Relaxed structures from a DFT study of Al on Ga's site next to Sn on Ga's site in InGaZnO4 (P2/m); Ga and Zn ordered in rows

They can include metastable forms, forms that only their symmetry keeps from distorting, and reference structures, such as a clean host or a free molecule. Many lattices were held, and may come from another functional. Learned potentials proposed many of the starting structures, and made any amorphous part.

A supercell with the defect (1 Al, 22 Ga, 24 In, 96 O, 1 Sn and 24 Zn atoms, charge +1), relaxed in r2SCAN:
168
Lattice="-6.6269 -7.6318 8.5523 -6.6422 7.5823 -8.6074 -3.3892 -9.5682 -8.6349" pbc="T T T"
O -9.951 -1.9 -14.91
Ga -8.356 -2.915 -14.749
O -10.006 -0.066 -12.857
O -13.338 -5.805 -12.834
O -6.711 -5.781 -12.815
O -8.348 -2.929 -12.808
O -10.004 -5.782 -12.7
O -11.652 -2.927 -12.705
O -8.319 2.824 -12.661
In -11.674 -4.842 -11.69
In -8.36 -4.832 -11.691
In -10.003 -1.975 -11.706
In -6.688 -1.958 -11.686
In -8.34 0.888 -11.691
O -11.706 -6.761 -10.681
O -6.701 -3.886 -10.676
O -8.367 -1.026 -10.677
O -8.355 -6.736 -10.56
O -10.004 -3.878 -10.564
Zn -5.026 -6.775 -8.737
Zn -11.683 -6.742 -8.701
Zn -6.727 -3.842 -8.723
Zn -8.347 -1 -8.698
Ga -13.363 -9.608 -8.63
Ga -6.72 -9.593 -8.612
Ga -8.366 -6.735 -8.625
Ga -10.018 -3.879 -8.627
Ga -11.664 -1.035 -8.606
Ga -5.034 -1.005 -8.604
Ga -6.679 1.848 -8.596
Ga -8.316 4.712 -8.564
O -13.404 -7.717 -8.419
O -6.742 -7.699 -8.395
O -8.399 -4.851 -8.41
O -10.042 -1.997 -8.412
O -6.706 3.73 -8.384
O -9.97 -7.656 -8.311
O -11.619 -4.807 -8.322
O -4.969 -4.792 -8.272
O -6.639 -1.928 -8.285
O -8.281 0.923 -8.29
O -13.376 -9.62 -6.495
O -6.735 -9.621 -6.468
O -8.378 -6.744 -6.459
O -10.048 -3.881 -6.466
O -11.683 -1.037 -6.47
O -9.957 -9.553 -6.369
O -15.087 -6.8 -6.441
O -11.614 -6.7 -6.374
O -13.25 -3.848 -6.372
O -3.311 -3.815 -6.423
O -5.044 -1.019 -6.434
O -6.694 1.839 -6.438
O -8.339 4.701 -6.441
O -4.917 -6.797 -6.308
O -6.696 -3.791 -6.345
O -8.283 -0.954 -6.334
O -9.92 1.891 -6.349
O -4.937 4.769 -6.312
Ga -8.348 -10.53 -6.17
Ga -9.996 -7.669 -6.171
Ga -11.64 -4.818 -6.165
Sn -4.996 -4.812 -6.152
Zn -11.67 -10.538 -6.122
Zn -5.012 -10.508 -6.079
Zn -13.333 -7.682 -6.113
Zn -6.71 -7.712 -6.064
Al -3.325 -7.69 -6.127
Zn -9.983 -1.95 -6.067
Ga -6.672 -1.887 -6.123
Ga -8.304 0.929 -6.138
Zn -4.992 0.926 -6.05
Zn -8.397 -4.824 -6.048
Zn -3.323 -1.871 -6.023
Zn -6.639 3.772 -6.046
O -8.348 -10.532 -4.229
O -9.992 -7.665 -4.23
O -11.642 -4.818 -4.224
O -13.292 -1.965 -4.223
O -6.656 -1.952 -4.187
O -8.307 0.916 -4.195
O -9.989 -13.384 -4.141
O -11.641 -10.524 -4.139
O -13.286 -7.67 -4.133
O -6.647 -7.645 -4.089
O -8.29 -4.789 -4.079
O -5.015 -4.799 -4.142
O -9.951 -1.94 -4.088
O -11.592 0.911 -4.099
O -4.968 0.93 -4.068
O -3.318 -1.924 -4.047
In -11.671 -12.448 -3.165
In -8.346 -12.442 -3.122
In -10 -9.573 -3.125
In -6.683 -9.577 -3.087
In -11.649 -6.724 -3.103
In -8.329 -6.715 -3.081
In -13.289 -3.87 -3.092
In -9.984 -3.857 -3.08
In -11.625 -1.003 -3.082
In -8.316 -0.984 -3.068
In -9.956 1.861 -3.07
In -6.642 1.872 -3.059
In -3.325 1.883 -3.062
In -5.005 -6.737 -3.028
In -6.685 -3.835 -3.002
In -3.316 -3.82 -2.989
In -4.992 -0.979 -3.046
In -1.668 -0.962 -3.042
O -11.691 -14.356 -2.129
O -6.718 -11.495 -2.08
O -8.359 -8.639 -2.086
O -10.005 -5.778 -2.08
O -3.367 -5.763 -2.052
O -11.653 -2.917 -2.074
O -8.373 -14.344 -1.978
O -10.01 -11.495 -2.002
O -11.652 -8.639 -1.988
O -13.302 -5.782 -1.983
O -5.017 -2.9 -2.038
O -6.669 -0.045 -2.05
O -5.012 -8.63 -1.947
O -6.661 -5.759 -1.942
O -8.332 -2.885 -1.932
O -1.661 -2.858 -1.904
O -9.967 -0.036 -1.937
O -3.319 -0.011 -1.917
Ga -9.967 -11.469 -0.103
Zn -6.678 -11.473 -0.099
Zn -8.329 -8.608 -0.105
Zn -9.986 -5.759 -0.098
Zn -3.341 -5.742 -0.06
Zn -11.634 -2.904 -0.093
Zn -4.99 -2.885 -0.052
Zn -6.645 -0.024 -0.069
Ga -8.376 -14.353 -0.048
Ga -6.67 -5.758 0.003
Ga -8.327 -2.893 0.011
O -8.396 -12.472 0.178
O -10.043 -9.608 0.158
O -11.69 -6.758 0.165
O -5.052 -6.731 0.181
O -6.707 -3.869 0.184
O -8.354 -1.007 0.203
O -1.704 -0.98 0.235
O -9.969 -15.272 0.333
O -6.633 -9.54 0.291
O -8.28 -6.679 0.29
O -9.931 -3.826 0.298
O -3.282 -3.802 0.308
O -11.585 -0.965 0.3
O -4.939 -0.944 0.314
O -6.681 -5.766 2.134
O -8.337 -2.911 2.141
O -8.251 -8.563 2.237
O -9.913 -5.722 2.238
O -4.921 -2.845 2.258
Ga -6.644 -9.544 2.443
Ga -8.293 -6.68 2.434
Ga -9.949 -3.835 2.431
Zn -8.265 -12.454 2.52
Zn -4.979 -6.687 2.53
Zn -6.63 -3.829 2.512
Ga -3.303 -3.808 2.468
O -8.297 -6.693 4.376
In -6.628 -5.733 5.489
O -6.657 -7.634 6.526
Zn -6.635 -7.626 8.5
